Relaxed surfaces of Pt2AlGa (P21)

Miller indices refer to the conventional cell with roughly a = 4.9 Å, b = 4.9 Å, c = 4.9 Å, beta = 90.0°. A slab's termination, or an adsorbate's site, needn't be the most stable one. Unless it was free, the lattice is the bulk crystal's, which may come from another functional.

A (100) slab (6 Al, 6 Ga and 12 Pt atoms), relaxed in r2SCAN+rVV10:
24
Lattice="4.8743 0 0 0 4.8922 0 0 0 27.3569" pbc="T T F"
Ga 0.559 4.109 7.189
Pt 2.938 3.218 7.296
Al 2.879 0.771 7.96
Pt 0.452 1.666 8.027
Al 1.96 3.189 9.588
Pt 4.418 4.162 9.616
Ga 4.404 1.695 10.45
Pt 1.978 0.747 10.466
Pt 2.895 3.195 12.012
Ga 0.469 4.142 12.039
Al 2.888 0.758 12.906
Pt 0.472 1.702 12.916
Pt 4.386 4.148 14.441
Al 1.97 3.204 14.451
Pt 1.963 0.748 15.345
Ga 4.389 1.696 15.318
Pt 2.88 3.193 16.891
Ga 0.454 4.141 16.907
Pt 0.44 1.716 17.741
Al 2.898 0.743 17.769
Pt 4.407 4.112 19.33
Al 1.979 3.217 19.397
Pt 1.92 0.772 20.06
Ga 4.299 1.663 20.167

A (010) slab (6 Al, 6 Ga and 12 Pt atoms), relaxed in r2SCAN+rVV10 with the first 8 atoms held:
24
Lattice="4.8802 0 0 0.004 4.8743 0 0 0 27.4078" pbc="T T F"
Pt 0.744 0.481 12.002
Ga 3.219 4.408 12.02
Al 0.76 2.89 12.944
Pt 3.194 1.965 12.959
Pt 4.14 4.394 14.448
Ga 1.665 0.466 14.466
Al 4.124 1.985 15.39
Pt 1.691 2.909 15.406
Ga 3.099 4.446 7.175
Pt 0.708 0.445 7.271
Al 0.773 2.882 7.96
Pt 3.22 2.012 8.06
Ga 1.702 0.489 9.606
Pt 4.124 4.385 9.605
Al 4.117 1.984 10.482
Pt 1.667 2.919 10.492
Pt 0.768 0.503 16.929
Ga 3.21 4.423 16.932
Pt 3.207 1.962 17.775
Al 0.749 2.932 17.803
Pt 4.127 4.447 19.357
Ga 1.669 0.447 19.638
Al 4.216 2.014 20.132
Pt 1.717 2.886 20.105

A (001) slab (6 Al, 6 Ga and 12 Pt atoms), relaxed in r2SCAN+rVV10 with the first 8 atoms held:
24
Lattice="4.8802 0 0 0 4.8922 0 0 0 27.3585" pbc="T T F"
Al 0.752 1.685 12.004
Pt 1.683 4.147 11.984
Pt 3.186 1.701 12.928
Al 4.116 4.132 12.909
Pt 0.736 0.744 14.413
Ga 1.657 3.208 14.427
Ga 3.207 0.762 15.36
Pt 4.128 3.19 15.374
Al 0.809 1.77 7.229
Pt 1.686 4.167 7.259
Al 4.135 4.127 7.894
Pt 3.256 1.683 8.024
Pt 0.74 0.758 9.601
Ga 1.712 3.176 9.589
Ga 3.216 0.769 10.468
Pt 4.159 3.218 10.472
Al 0.751 1.681 16.892
Pt 1.683 4.117 16.886
Pt 3.168 1.677 17.746
Al 4.132 4.144 17.762
Pt 0.768 0.778 19.289
Ga 1.616 3.231 19.475
Pt 4.065 3.159 20.055
Ga 3.221 0.647 20.154

A (102) slab (10 Al, 10 Ga and 20 Pt atoms), relaxed in r2SCAN+rVV10:
40
Lattice="4.8922 0 0 0 10.9135 0 0 0 23.6027" pbc="T T F"
Ga 0.667 3.843 7.069
Ga 3.148 0.584 7.305
Pt 1.777 9.351 7.281
Pt 0.682 1.341 7.422
Al 1.764 6.832 7.418
Al 4.17 8.495 7.433
Pt 3.108 3.124 7.6
Pt 4.171 5.937 7.769
Pt 1.704 5.016 9.291
Ga 0.735 10.45 9.265
Al 1.682 2.374 9.517
Pt 0.743 7.851 9.593
Al 4.146 4.146 9.672
Pt 3.219 9.601 9.775
Pt 4.115 1.552 9.975
Ga 3.22 7.036 9.974
Pt 1.702 0.627 11.407
Ga 0.783 6.055 11.492
Pt 0.792 3.482 11.706
Al 1.705 8.934 11.743
Pt 3.238 5.241 11.897
Al 4.151 10.702 11.86
Ga 3.229 2.668 12.111
Pt 4.148 8.096 12.196
Ga 0.774 1.687 13.629
Pt 1.669 7.171 13.628
Pt 0.773 10.035 13.827
Al 1.699 4.576 13.931
Pt 3.189 0.872 14.009
Al 4.128 6.349 14.085
Pt 4.15 3.707 14.311
Ga 3.181 9.186 14.337
Pt 1.725 2.786 15.834
Pt 0.661 5.599 16.003
Al 1.724 0.227 16.17
Al 4.21 1.891 16.184
Pt 3.128 7.382 16.181
Ga 0.702 8.138 16.297
Pt 4.223 10.285 16.321
Ga 3.113 4.88 16.534
